Relaxed structures from a DFT study of gaseous CoS; name: cobalt monosulfide

They can include metastable forms and fragments. An ion may have rearranged or come apart. Learned potentials proposed many of the starting structures.

The neutral form of CoS (1 Co and 1 S atoms, quartet), relaxed in ωB97X-D3(BJ):
2
pbc="F F F"
Co 0.051 -0.356 -0.922
S -0.051 0.356 0.922

The cation of CoS (1 Co and 1 S atoms, charge +1, quintet), relaxed in ωB97X-D3(BJ):
2
pbc="F F F"
Co 0.086 -0.378 -0.949
S -0.086 0.378 0.949

The anion of CoS (1 Co and 1 S atoms, charge -1, quintet), relaxed in ωB97X-D3(BJ):
2
pbc="F F F"
Co 0.046 -0.392 -0.948
S -0.046 0.392 0.948
